Relaxed structures from a DFT study of Au on Se's site in free-standing monolayer 2H-MoSe2

They can include metastable forms and reference structures, such as a clean host or a free molecule. Learned potentials proposed many of the starting structures, and made any amorphous part.

A slab (AuMo36Se71, charge -1), relaxed in r2SCAN+rVV10:
108
Lattice="19.822 0 0 -9.911 17.1663 0 0 0 19" pbc="T T F"
Se 3.351 1.912 7.737
Se 16.483 1.894 7.73
Se 1.679 4.802 7.74
Se 8.235 16.193 7.735
Se 0.018 1.921 7.791
Se 6.628 1.908 7.775
Se 9.916 1.905 7.786
Se 13.205 1.901 7.781
Se -1.641 4.735 7.782
Se 4.977 4.78 7.771
Se 8.275 4.773 7.787
Se 11.573 4.769 7.793
Se 14.876 4.761 7.795
Se -3.299 7.615 7.795
Se 0 7.624 7.781
Se 3.315 7.644 7.776
Se 6.62 7.641 7.788
Se 9.922 7.636 7.8
Se 13.222 7.628 7.804
Se -4.959 10.489 7.804
Se -1.658 10.484 7.793
Se 1.647 10.489 7.784
Se 4.958 10.495 7.787
Se 8.266 10.499 7.795
Se 11.565 10.499 7.805
Se -3.311 13.348 7.793
Se -0.01 13.344 7.786
Se 3.291 13.343 7.779
Se 6.601 13.348 7.784
Se -6.617 13.363 7.796
Se 9.91 13.365 7.798
Se -8.284 16.24 7.783
Se -4.957 16.213 7.78
Se -1.655 16.207 7.783
Se 1.638 16.204 7.778
Se 4.93 16.197 7.769
Mo 3.316 0.034 9.427
Mo 6.609 0.001 9.436
Mo 14.866 2.834 9.438
Mo 18.1 2.764 9.396
Mo 1.744 2.906 9.36
Mo 4.977 2.862 9.421
Mo 8.268 2.861 9.441
Mo 11.565 2.857 9.445
Mo -3.289 5.703 9.445
Mo 0.034 5.713 9.429
Mo 3.317 5.737 9.422
Mo 6.622 5.73 9.437
Mo -1.646 8.575 9.447
Mo 1.654 8.582 9.437
Mo 4.961 8.59 9.442
Mo -0.004 11.439 9.445
Mo 3.298 11.443 9.442
Mo 6.606 11.448 9.447
Mo -8.267 14.328 9.447
Mo -4.958 14.313 9.447
Mo -1.657 14.303 9.444
Mo 1.643 14.299 9.439
Mo 4.94 14.296 9.434
Mo 8.24 14.321 9.441
Mo -0.003 17.161 9.44
Mo 3.288 17.157 9.433
Mo 6.591 17.158 9.415
Mo 9.799 17.165 9.402
Mo 9.922 5.723 9.45
Mo 13.223 5.713 9.454
Mo -4.946 8.576 9.458
Mo 8.266 8.592 9.451
Mo 11.57 8.588 9.46
Mo -3.304 11.443 9.453
Mo -6.608 11.456 9.459
Mo 9.908 11.457 9.456
Se 3.298 1.931 11.083
Se 6.61 1.908 11.093
Se 9.912 1.902 11.099
Se 13.215 1.893 11.096
Se 16.518 1.857 11.113
Se -1.615 4.686 11.055
Se 1.671 4.745 11.08
Se 14.883 4.747 11.099
Se 4.963 4.771 11.079
Se 8.264 4.768 11.1
Se 11.57 4.761 11.107
Se -3.286 7.608 11.107
Se 0.008 7.612 11.092
Se 3.306 7.629 11.094
Se 6.611 7.632 11.1
Se 9.916 7.632 11.109
Se 13.224 7.623 11.112
Se -4.954 10.491 11.112
Se -1.65 10.483 11.105
Se 1.65 10.483 11.098
Se 4.952 10.493 11.1
Se 8.257 10.5 11.109
Se 11.562 10.501 11.113
Se -0.005 13.348 11.099
Se 3.294 13.348 11.097
Se -6.616 13.377 11.108
Se -3.308 13.355 11.105
Se 6.597 13.36 11.098
Se 9.902 13.378 11.102
Se -4.965 16.227 11.092
Se -1.658 16.213 11.098
Se 1.644 16.206 11.096
Se 4.943 16.206 11.08
Se 8.217 16.243 11.113
Se -8.307 16.288 11.057
Au 0.04 1.938 11.27

A slab (AuMo36Se71, charge -1, net moment 2 μB), relaxed in HSE06:
108
Lattice="19.6876 0 0 -9.8438 17.05 0 0 0 19" pbc="T T F"
Se 3.305 1.889 7.72
Se 16.383 1.888 7.719
Se -1.646 4.761 7.719
Se 1.646 4.761 7.719
Se -8.185 16.087 7.72
Se 8.185 16.086 7.719
Se 0.001 1.895 7.762
Se 6.571 1.891 7.755
Se 9.844 1.893 7.763
Se 13.117 1.891 7.754
Se 4.922 4.737 7.758
Se 8.204 4.735 7.761
Se 11.484 4.735 7.761
Se 14.765 4.737 7.757
Se -3.282 7.588 7.754
Se 0 7.586 7.757
Se 3.283 7.588 7.754
Se 6.562 7.579 7.761
Se 9.844 7.578 7.764
Se 13.126 7.579 7.761
Se -4.92 10.421 7.763
Se -1.639 10.425 7.759
Se 1.64 10.425 7.759
Se 4.921 10.421 7.762
Se 8.202 10.42 7.761
Se 11.486 10.42 7.761
Se -6.555 13.256 7.754
Se -3.277 13.26 7.759
Se 0 13.261 7.762
Se 3.277 13.26 7.759
Se 6.556 13.256 7.754
Se 9.844 13.261 7.758
Se -4.915 16.1 7.757
Se -1.637 16.1 7.76
Se 1.637 16.1 7.759
Se 4.916 16.099 7.757
Mo 1.69 2.872 9.344
Mo 17.997 2.871 9.342
Mo 9.843 16.994 9.343
Mo 3.28 0.003 9.394
Mo 6.569 -0.001 9.407
Mo 16.408 0.001 9.394
Mo 4.926 2.832 9.397
Mo 8.203 2.84 9.41
Mo 11.485 2.84 9.41
Mo 14.762 2.832 9.395
Mo -3.275 5.693 9.395
Mo 0 5.682 9.394
Mo 3.274 5.693 9.396
Mo 6.563 5.684 9.408
Mo 9.844 5.682 9.412
Mo 13.124 5.684 9.407
Mo -4.92 8.526 9.41
Mo -1.642 8.532 9.406
Mo 1.642 8.532 9.406
Mo 4.921 8.526 9.41
Mo 8.202 8.526 9.412
Mo 11.486 8.526 9.412
Mo -6.561 11.368 9.41
Mo -3.278 11.369 9.411
Mo 0 11.368 9.411
Mo 3.279 11.369 9.411
Mo 6.561 11.368 9.41
Mo 9.844 11.366 9.408
Mo -8.192 14.211 9.396
Mo -4.917 14.204 9.407
Mo -1.64 14.208 9.411
Mo 1.64 14.208 9.411
Mo 4.918 14.204 9.406
Mo 8.193 14.211 9.396
Mo 0 17.046 9.411
Mo 3.275 17.048 9.406
Se 3.259 1.896 11.042
Se 16.429 1.896 11.041
Se -1.63 4.717 11.041
Se 1.63 4.718 11.042
Se 4.913 4.732 11.044
Se 14.775 4.731 11.043
Se 0 7.574 11.047
Se 9.844 13.272 11.043
Se -8.215 16.123 11.041
Se -4.926 16.106 11.047
Se 4.926 16.105 11.047
Se 8.214 16.122 11.041
Se 6.557 1.893 11.056
Se 9.844 1.893 11.059
Se 13.131 1.892 11.056
Se 8.2 4.735 11.059
Se 11.488 4.735 11.059
Se -3.276 7.574 11.056
Se 3.277 7.575 11.056
Se 6.56 7.576 11.059
Se 9.844 7.578 11.06
Se 13.128 7.576 11.059
Se -4.92 10.42 11.059
Se -1.639 10.419 11.061
Se 1.64 10.42 11.061
Se 4.921 10.421 11.059
Se 8.204 10.423 11.059
Se 11.484 10.423 11.059
Se -6.563 13.267 11.056
Se -3.281 13.262 11.061
Se 0.001 13.261 11.061
Se 3.282 13.262 11.061
Se 6.564 13.267 11.056
Se -1.641 16.102 11.061
Se 1.642 16.103 11.061
Au 0.001 1.896 11.281

A slab (AuMo36Se71, charge -1), relaxed in HSE06:
108
Lattice="19.6876 0 0 -9.8438 17.05 0 0 0 19" pbc="T T F"
Se 3.327 1.898 7.709
Se 6.582 1.895 7.745
Se 16.377 1.885 7.707
Se 4.943 4.748 7.741
Se 1.666 4.77 7.713
Se 3.292 7.593 7.746
Se 3.269 13.253 7.749
Se 1.627 16.095 7.748
Se 4.897 16.088 7.739
Se 8.184 16.087 7.711
Se 0.018 1.907 7.752
Se 9.849 1.893 7.756
Se 13.118 1.891 7.753
Se -1.631 4.698 7.758
Se 8.219 4.741 7.757
Se 11.494 4.737 7.763
Se 14.776 4.729 7.767
Se -3.277 7.563 7.766
Se 0 7.57 7.753
Se 6.574 7.589 7.757
Se 9.855 7.585 7.768
Se 13.133 7.577 7.773
Se -4.925 10.418 7.773
Se -1.647 10.413 7.764
Se 1.635 10.417 7.754
Se 4.924 10.425 7.757
Se 8.21 10.429 7.764
Se 11.487 10.428 7.774
Se -6.573 13.273 7.766
Se -3.289 13.258 7.763
Se -0.01 13.254 7.756
Se 6.558 13.259 7.755
Se 9.843 13.275 7.768
Se -8.233 16.132 7.759
Se -4.926 16.104 7.751
Se -1.644 16.098 7.753
Mo 1.723 2.882 9.323
Mo 3.29 0.033 9.391
Mo 6.564 0.002 9.399
Mo 19.573 0.012 9.37
Mo 17.99 2.736 9.365
Mo 4.943 2.845 9.383
Mo 8.212 2.842 9.404
Mo 11.487 2.838 9.408
Mo 14.768 2.819 9.403
Mo -3.269 5.666 9.409
Mo 0.031 5.672 9.393
Mo 3.295 5.698 9.384
Mo 6.577 5.691 9.4
Mo 9.854 5.685 9.412
Mo 13.133 5.676 9.417
Mo -4.913 8.519 9.421
Mo -1.636 8.517 9.411
Mo 1.643 8.524 9.4
Mo 4.927 8.532 9.405
Mo 8.21 8.534 9.413
Mo 11.492 8.53 9.421
Mo -6.564 11.378 9.421
Mo -3.282 11.366 9.416
Mo -0.004 11.362 9.407
Mo 3.276 11.365 9.404
Mo 6.562 11.371 9.409
Mo 9.841 11.379 9.418
Mo -8.212 14.229 9.411
Mo -4.926 14.216 9.41
Mo -1.646 14.206 9.407
Mo 1.632 14.203 9.401
Mo 4.908 14.2 9.397
Mo 8.186 14.224 9.406
Mo -0.004 17.045 9.403
Mo 3.266 17.042 9.396
Mo 6.545 17.042 9.378
Se 3.276 1.92 11.039
Se 6.563 1.896 11.048
Se -1.606 4.655 11.013
Se 1.661 4.713 11.037
Se 4.93 4.739 11.035
Se 0.008 7.559 11.048
Se 3.284 7.576 11.049
Se -4.932 16.119 11.047
Se 4.909 16.096 11.036
Se -8.252 16.176 11.014
Se 16.407 1.841 11.07
Se 9.845 1.89 11.054
Se 13.126 1.881 11.052
Se 8.208 4.736 11.055
Se 11.491 4.73 11.063
Se 14.781 4.717 11.057
Se -3.265 7.558 11.064
Se 6.565 7.581 11.055
Se 9.848 7.58 11.064
Se 13.133 7.572 11.068
Se -4.921 10.42 11.067
Se -1.639 10.412 11.061
Se 1.639 10.412 11.054
Se 4.919 10.422 11.055
Se 8.201 10.429 11.064
Se 11.484 10.43 11.068
Se -6.571 13.286 11.064
Se -3.286 13.266 11.06
Se -0.005 13.258 11.055
Se 3.273 13.258 11.052
Se 6.553 13.27 11.053
Se 9.836 13.285 11.059
Se -1.647 16.104 11.053
Se 1.633 16.097 11.051
Se 8.159 16.135 11.069
Au 0.037 1.92 11.293

A slab (AuMo36Se71, charge -1), relaxed in HSE06:
108
Lattice="19.6876 0 0 -9.8438 17.05 0 0 0 19" pbc="T T F"
Se 3.307 1.876 7.71
Se 16.397 1.895 7.736
Se -1.656 4.761 7.727
Se 1.638 4.767 7.709
Se -8.191 16.077 7.728
Se 8.2 16.094 7.736
Se -0.005 1.892 7.767
Se 6.572 1.888 7.752
Se 9.846 1.893 7.763
Se 13.122 1.893 7.757
Se 4.918 4.734 7.756
Se 8.203 4.735 7.762
Se 11.485 4.736 7.766
Se 14.765 4.74 7.764
Se -3.285 7.587 7.764
Se -0.005 7.587 7.76
Se 3.281 7.589 7.752
Se 6.561 7.579 7.762
Se 9.844 7.578 7.769
Se 13.125 7.58 7.768
Se -4.921 10.42 7.77
Se -1.641 10.425 7.764
Se 1.639 10.426 7.76
Se 4.922 10.422 7.763
Se 8.203 10.419 7.766
Se 11.486 10.418 7.769
Se -6.557 13.253 7.764
Se -3.277 13.258 7.764
Se 0.001 13.262 7.764
Se 3.28 13.262 7.76
Se 6.56 13.259 7.757
Se 9.847 13.258 7.765
Se -4.916 16.094 7.761
Se -1.636 16.099 7.761
Se 1.64 16.101 7.76
Se 4.922 16.102 7.756
Mo 1.693 2.872 9.322
Mo 13.124 -0.001 9.407
Mo 16.409 0.001 9.399
Mo 4.923 2.826 9.391
Mo 8.202 2.839 9.41
Mo 11.486 2.839 9.412
Mo 14.762 2.837 9.401
Mo -1.669 2.892 9.363
Mo -3.275 5.692 9.409
Mo -0.014 5.681 9.396
Mo 3.268 5.692 9.391
Mo 6.56 5.682 9.406
Mo 9.842 5.681 9.415
Mo 13.124 5.685 9.414
Mo -4.922 8.526 9.419
Mo -1.643 8.534 9.412
Mo 1.642 8.532 9.407
Mo 4.919 8.525 9.41
Mo 8.2 8.524 9.415
Mo 11.485 8.525 9.419
Mo -6.561 11.366 9.419
Mo -3.278 11.369 9.417
Mo 0.001 11.369 9.414
Mo 3.279 11.369 9.412
Mo 6.561 11.369 9.413
Mo 9.845 11.364 9.415
Mo -8.193 14.209 9.409
Mo -4.915 14.202 9.412
Mo -1.639 14.208 9.414
Mo 1.642 14.209 9.412
Mo 4.92 14.207 9.408
Mo 8.197 14.207 9.402
Mo -9.815 17.001 9.364
Mo -6.572 17.038 9.397
Mo -3.275 17.048 9.407
Mo 0.001 17.047 9.412
Se 3.247 1.893 11.032
Se 16.433 1.9 11.04
Se 1.622 4.707 11.031
Se 4.906 4.727 11.038
Se 0.001 7.574 11.049
Se -4.924 16.105 11.049
Se 8.221 16.123 11.04
Se 6.554 1.893 11.055
Se 9.843 1.893 11.06
Se 13.132 1.892 11.059
Se -1.628 4.732 11.064
Se 8.196 4.733 11.059
Se 11.485 4.733 11.063
Se 14.771 4.731 11.053
Se -3.277 7.578 11.064
Se 3.275 7.571 11.054
Se 6.556 7.573 11.059
Se 9.84 7.576 11.064
Se 13.126 7.576 11.067
Se -4.92 10.421 11.068
Se -1.637 10.421 11.066
Se 1.642 10.419 11.061
Se 4.92 10.42 11.06
Se 8.201 10.421 11.063
Se 11.483 10.421 11.068
Se -6.56 13.264 11.065
Se -3.278 13.263 11.066
Se 0.003 13.263 11.063
Se 3.283 13.263 11.061
Se 6.563 13.268 11.059
Se 9.842 13.268 11.054
Se -8.201 16.116 11.065
Se -1.64 16.104 11.062
Se 1.644 16.104 11.061
Se 4.929 16.107 11.051
Au -0.027 1.878 11.291

A slab (AuMo36Se71, charge -2, net moment 1 μB), relaxed in r2SCAN+rVV10:
108
Lattice="19.822 0 0 -9.911 17.1663 0 0 0 19" pbc="T T F"
Se 0.003 1.915 7.835
Se 3.353 1.9 7.769
Se 6.627 1.903 7.807
Se 9.912 1.903 7.815
Se 13.197 1.898 7.806
Se 16.468 1.89 7.76
Se -1.646 4.778 7.789
Se 1.661 4.79 7.785
Se 4.966 4.771 7.812
Se 8.267 4.77 7.817
Se 11.564 4.768 7.818
Se 14.867 4.764 7.815
Se -3.302 7.63 7.813
Se 0.002 7.632 7.809
Se 3.308 7.637 7.809
Se 6.612 7.636 7.819
Se 9.915 7.635 7.823
Se 13.217 7.632 7.821
Se -4.955 10.492 7.821
Se -1.652 10.489 7.815
Se 1.649 10.491 7.814
Se 4.954 10.492 7.817
Se 8.261 10.499 7.82
Se 11.564 10.499 7.822
Se -3.299 13.346 7.813
Se -0.004 13.344 7.813
Se 3.292 13.344 7.809
Se 6.595 13.35 7.808
Se -6.602 13.356 7.812
Se 9.91 13.367 7.817
Se -8.237 16.218 7.78
Se -4.938 16.207 7.804
Se -1.646 16.204 7.81
Se 1.64 16.202 7.808
Se 4.928 16.199 7.797
Se 8.22 16.198 7.763
Mo 1.754 2.881 9.403
Mo 18.07 2.85 9.403
Mo 9.877 17.104 9.4
Mo 6.575 17.164 9.448
Mo 3.334 0.017 9.455
Mo 4.976 2.845 9.456
Mo 14.852 2.835 9.456
Mo 8.267 2.859 9.472
Mo 11.559 2.856 9.471
Mo -3.294 5.721 9.461
Mo 0.012 5.728 9.462
Mo 3.303 5.733 9.457
Mo 6.615 5.725 9.467
Mo 9.915 5.723 9.475
Mo 13.217 5.719 9.47
Mo -4.952 8.583 9.475
Mo -1.647 8.586 9.469
Mo 1.651 8.588 9.467
Mo 4.956 8.587 9.472
Mo 8.261 8.592 9.476
Mo 11.567 8.59 9.478
Mo -3.299 11.445 9.474
Mo -0.002 11.441 9.471
Mo 3.298 11.445 9.471
Mo 6.604 11.449 9.472
Mo -6.605 11.452 9.474
Mo 9.911 11.458 9.472
Mo -8.248 14.324 9.46
Mo -4.943 14.305 9.467
Mo -1.65 14.3 9.47
Mo 1.645 14.298 9.469
Mo 4.937 14.299 9.463
Mo 8.237 14.319 9.458
Mo -3.29 17.159 9.465
Mo -0.001 17.159 9.47
Mo 3.286 17.155 9.462
Se 3.301 1.906 11.121
Se 6.614 1.899 11.125
Se 9.912 1.901 11.128
Se 13.212 1.894 11.123
Se 16.523 1.884 11.124
Se -1.636 4.724 11.097
Se 1.653 4.737 11.103
Se 4.953 4.762 11.106
Se 8.26 4.768 11.127
Se 11.569 4.765 11.128
Se 14.878 4.751 11.109
Se -3.293 7.62 11.125
Se 0.003 7.624 11.12
Se 3.299 7.628 11.125
Se 6.608 7.63 11.127
Se 9.914 7.634 11.13
Se 13.22 7.626 11.129
Se -4.954 10.492 11.129
Se -1.651 10.486 11.129
Se 1.65 10.487 11.128
Se 4.953 10.493 11.128
Se 8.26 10.504 11.129
Se 11.562 10.504 11.129
Se -0.002 13.346 11.128
Se 3.297 13.349 11.127
Se -6.607 13.37 11.124
Se -3.302 13.351 11.129
Se 6.6 13.364 11.122
Se 9.907 13.384 11.111
Se -4.948 16.214 11.117
Se -1.65 16.208 11.127
Se 1.646 16.205 11.126
Se 4.942 16.207 11.113
Se 8.246 16.25 11.114
Se -8.272 16.263 11.098
Au 0.007 1.927 11.24

A slab (AuMo36Se71, charge -2, net moment 3 μB), relaxed in r2SCAN+rVV10:
108
Lattice="19.822 0 0 -9.911 17.1663 0 0 0 19" pbc="T T F"
Se 3.331 1.901 7.743
Se 16.492 1.901 7.742
Se -1.659 4.789 7.746
Se 1.66 4.789 7.747
Se -8.243 16.197 7.749
Se 8.243 16.197 7.749
Se 0.001 1.908 7.794
Se 6.615 1.904 7.787
Se 9.911 1.906 7.797
Se 13.207 1.904 7.786
Se 4.957 4.769 7.788
Se 8.261 4.768 7.796
Se 11.562 4.768 7.795
Se 14.866 4.769 7.788
Se -3.306 7.639 7.784
Se 0 7.633 7.789
Se 3.307 7.638 7.784
Se 6.607 7.63 7.796
Se 9.912 7.629 7.8
Se 13.216 7.631 7.796
Se -4.955 10.49 7.797
Se -1.651 10.494 7.793
Se 1.651 10.494 7.793
Se 4.955 10.49 7.797
Se 8.259 10.491 7.797
Se 11.564 10.491 7.797
Se -6.602 13.347 7.787
Se -3.3 13.35 7.793
Se 3.301 13.35 7.793
Se 6.602 13.347 7.786
Se 9.911 13.35 7.788
Se 0 13.35 7.796
Se -4.949 16.208 7.786
Se -1.647 16.21 7.792
Se 1.648 16.21 7.792
Se 4.95 16.207 7.786
Mo 3.301 0.006 9.426
Mo 16.522 0.006 9.426
Mo 4.955 2.85 9.432
Mo 14.867 2.849 9.431
Mo 1.71 2.884 9.374
Mo 8.258 2.859 9.449
Mo 11.566 2.859 9.448
Mo 18.113 2.885 9.373
Mo -3.294 5.73 9.43
Mo 0 5.71 9.427
Mo 3.295 5.731 9.431
Mo 6.607 5.721 9.447
Mo 13.216 5.721 9.446
Mo -4.951 8.582 9.449
Mo -1.656 8.585 9.443
Mo 1.657 8.584 9.444
Mo 4.952 8.582 9.449
Mo -6.605 11.448 9.45
Mo -3.302 11.444 9.45
Mo 0 11.444 9.449
Mo 3.302 11.444 9.449
Mo 6.606 11.448 9.449
Mo 9.911 11.447 9.447
Mo -8.252 14.31 9.433
Mo -4.954 14.303 9.443
Mo -1.651 14.306 9.449
Mo 1.651 14.306 9.449
Mo 4.955 14.302 9.443
Mo 8.252 14.309 9.433
Mo 9.911 17.112 9.377
Mo -3.301 17.163 9.443
Mo 0 17.164 9.449
Mo 3.301 17.163 9.443
Mo 9.912 5.72 9.452
Mo 8.258 8.583 9.452
Mo 11.565 8.583 9.452
Se 3.28 1.905 11.085
Se 6.598 1.904 11.097
Se 9.912 1.906 11.102
Se 13.224 1.905 11.097
Se 16.543 1.906 11.085
Se -1.638 4.741 11.081
Se 1.639 4.741 11.08
Se 4.944 4.762 11.085
Se 8.256 4.766 11.104
Se 11.567 4.766 11.103
Se 14.88 4.761 11.085
Se -3.298 7.622 11.099
Se 0 7.617 11.085
Se 3.299 7.622 11.1
Se 6.603 7.627 11.103
Se 9.912 7.628 11.105
Se 13.22 7.627 11.103
Se -4.954 10.49 11.103
Se -1.65 10.488 11.103
Se 1.651 10.487 11.103
Se 4.955 10.49 11.103
Se 8.26 10.495 11.103
Se 11.563 10.495 11.103
Se -6.61 13.361 11.099
Se -3.306 13.353 11.103
Se 0 13.351 11.103
Se 3.306 13.353 11.102
Se 6.61 13.361 11.099
Se 9.911 13.365 11.089
Se -8.272 16.239 11.08
Se -4.963 16.216 11.088
Se -1.653 16.213 11.103
Se 1.654 16.213 11.103
Se 4.964 16.216 11.088
Se 8.272 16.238 11.08
Au 0.001 1.914 11.258

A slab (AuMo36Se71, charge -2, net moment 1 μB), relaxed in HSE06:
108
Lattice="19.6876 0 0 -9.8438 17.05 0 0 0 19" pbc="T T F"
Se 3.331 1.87 7.732
Se 16.357 1.89 7.745
Se -8.158 16.08 7.733
Se -0.006 1.902 7.799
Se 6.579 1.884 7.778
Se 9.842 1.89 7.787
Se 13.104 1.89 7.778
Se 1.63 4.742 7.764
Se 4.916 4.731 7.787
Se 8.198 4.735 7.789
Se 11.474 4.738 7.787
Se 14.752 4.743 7.78
Se -1.656 4.769 7.752
Se -3.287 7.594 7.778
Se -0.002 7.58 7.784
Se 3.277 7.578 7.784
Se 6.557 7.579 7.793
Se 9.838 7.583 7.794
Se 13.119 7.586 7.788
Se -4.919 10.423 7.787
Se -1.635 10.421 7.785
Se 1.643 10.419 7.788
Se 4.921 10.421 7.794
Se 8.201 10.427 7.793
Se 11.483 10.428 7.79
Se -6.547 13.256 7.779
Se -3.265 13.252 7.781
Se 0.008 13.255 7.786
Se 3.28 13.258 7.788
Se 6.559 13.267 7.784
Se 9.845 13.275 7.788
Se -4.887 16.084 7.767
Se -1.625 16.092 7.78
Se 1.639 16.095 7.783
Se 4.912 16.101 7.781
Se 8.189 16.114 7.761
Mo 16.381 0.021 9.424
Mo 1.73 2.814 9.366
Mo 4.935 2.816 9.42
Mo 8.205 2.837 9.435
Mo 11.476 2.84 9.435
Mo 14.741 2.832 9.418
Mo 17.95 2.878 9.364
Mo -3.286 5.704 9.418
Mo -0.022 5.688 9.427
Mo 3.269 5.684 9.424
Mo 6.558 5.68 9.435
Mo 9.837 5.684 9.439
Mo 13.113 5.69 9.43
Mo -4.923 8.531 9.435
Mo -1.642 8.533 9.432
Mo 1.637 8.528 9.436
Mo 4.916 8.524 9.44
Mo 8.197 8.531 9.441
Mo 11.481 8.533 9.439
Mo -6.558 11.37 9.436
Mo -3.273 11.366 9.435
Mo 0.003 11.365 9.438
Mo 3.278 11.368 9.44
Mo 6.56 11.375 9.44
Mo 9.845 11.377 9.436
Mo -8.177 14.216 9.421
Mo -4.9 14.198 9.427
Mo -1.63 14.201 9.434
Mo 1.642 14.204 9.437
Mo 4.915 14.209 9.435
Mo 8.195 14.224 9.424
Mo -9.783 16.998 9.366
Mo -6.523 17.033 9.411
Mo -3.259 17.037 9.427
Mo 0.004 17.042 9.435
Mo 3.269 17.046 9.431
Se 8.231 16.154 11.05
Se 3.277 1.862 11.08
Se 6.563 1.882 11.079
Se 9.843 1.889 11.085
Se 13.12 1.89 11.082
Se 16.408 1.907 11.075
Se -1.653 4.714 11.065
Se 1.621 4.685 11.051
Se 4.906 4.718 11.067
Se 8.195 4.732 11.085
Se 11.481 4.737 11.083
Se 14.765 4.736 11.062
Se -3.28 7.579 11.082
Se -0.005 7.573 11.078
Se 3.27 7.566 11.084
Se 6.555 7.574 11.086
Se 9.84 7.582 11.086
Se 13.123 7.58 11.083
Se -4.919 10.423 11.085
Se -1.638 10.417 11.086
Se 1.641 10.416 11.089
Se 4.921 10.421 11.088
Se 8.204 10.431 11.087
Se 11.484 10.431 11.085
Se -6.553 13.27 11.079
Se -3.271 13.257 11.085
Se 0.005 13.257 11.087
Se 3.283 13.262 11.088
Se 6.566 13.28 11.084
Se 9.849 13.29 11.068
Se -8.178 16.132 11.077
Se -4.901 16.092 11.071
Se -1.632 16.095 11.084
Se 1.642 16.1 11.086
Se 4.919 16.108 11.077
Au -0.018 1.914 11.268

A slab (AuMo36Se71, charge +1), relaxed in rev-vdW-DF2:
108
Lattice="19.8217 0 0 -9.9108 17.1661 0 0 0 19" pbc="T T F"
Se 0.001 1.907 7.715
Se 3.301 1.926 7.691
Se 6.606 1.913 7.721
Se 9.91 1.911 7.723
Se 13.215 1.913 7.717
Se 16.523 1.927 7.688
Se -1.667 4.757 7.689
Se 1.666 4.756 7.691
Se 4.956 4.769 7.724
Se 8.259 4.77 7.723
Se 11.561 4.77 7.721
Se 14.865 4.77 7.721
Se -3.309 7.627 7.718
Se 0 7.618 7.722
Se 3.308 7.625 7.72
Se 6.609 7.629 7.723
Se 9.91 7.629 7.723
Se 13.212 7.63 7.721
Se -4.959 10.489 7.723
Se -1.654 10.487 7.719
Se 1.654 10.486 7.719
Se 4.958 10.488 7.723
Se 8.26 10.488 7.722
Se 11.561 10.489 7.722
Se -6.613 13.349 7.72
Se 6.613 13.349 7.718
Se 9.911 13.349 7.723
Se -3.309 13.352 7.721
Se -0.001 13.351 7.721
Se 3.308 13.351 7.719
Se -8.277 16.205 7.691
Se -4.967 16.218 7.724
Se -1.656 16.216 7.72
Se 1.654 16.216 7.719
Se 4.966 16.218 7.72
Se 8.278 16.206 7.689
Mo 3.266 0.022 9.377
Mo 6.601 0.008 9.393
Mo 9.911 0.002 9.393
Mo 13.221 0.008 9.389
Mo 16.556 0.022 9.373
Mo 1.659 2.866 9.357
Mo 4.948 2.859 9.395
Mo 8.256 2.864 9.397
Mo 11.566 2.864 9.395
Mo 14.874 2.859 9.39
Mo 18.163 2.865 9.355
Mo -3.298 5.717 9.391
Mo -0.001 5.679 9.374
Mo 3.297 5.717 9.394
Mo 6.608 5.723 9.398
Mo 9.911 5.722 9.397
Mo 13.213 5.723 9.395
Mo -1.656 8.574 9.39
Mo 1.655 8.574 9.391
Mo 4.956 8.579 9.397
Mo 8.259 8.583 9.397
Mo 11.562 8.582 9.397
Mo 14.865 8.579 9.395
Mo -3.306 11.443 9.394
Mo 0 11.439 9.391
Mo 3.305 11.443 9.393
Mo 6.611 11.445 9.396
Mo 9.91 11.442 9.397
Mo 13.21 11.445 9.397
Mo -8.261 14.312 9.394
Mo -4.966 14.306 9.393
Mo -1.656 14.307 9.392
Mo 1.656 14.307 9.391
Mo 4.965 14.306 9.39
Mo 8.261 14.313 9.392
Mo 9.911 17.158 9.356
Se 4.978 16.225 11.049
Se 3.273 1.909 11.056
Se 6.602 1.909 11.069
Se 9.912 1.908 11.067
Se 13.22 1.909 11.065
Se 16.548 1.909 11.053
Se -1.639 4.743 11.053
Se 1.636 4.742 11.055
Se 4.956 4.77 11.068
Se 8.26 4.769 11.072
Se 11.563 4.768 11.07
Se 14.865 4.769 11.064
Se -3.303 7.624 11.067
Se -0.001 7.604 11.05
Se 3.302 7.625 11.068
Se 6.608 7.63 11.072
Se 9.911 7.629 11.071
Se 13.213 7.629 11.07
Se -4.956 10.489 11.067
Se -1.652 10.484 11.064
Se 1.651 10.485 11.064
Se 4.956 10.49 11.067
Se 8.259 10.49 11.071
Se 11.562 10.489 11.071
Se 9.91 13.35 11.067
Se -6.612 13.354 11.069
Se -3.309 13.354 11.065
Se 0 13.351 11.062
Se 3.309 13.355 11.063
Se 6.611 13.355 11.067
Se -8.276 16.238 11.056
Se -4.978 16.225 11.052
Se -1.657 16.215 11.065
Se 1.658 16.215 11.063
Se 8.274 16.238 11.054
Au 0.002 1.908 11.312
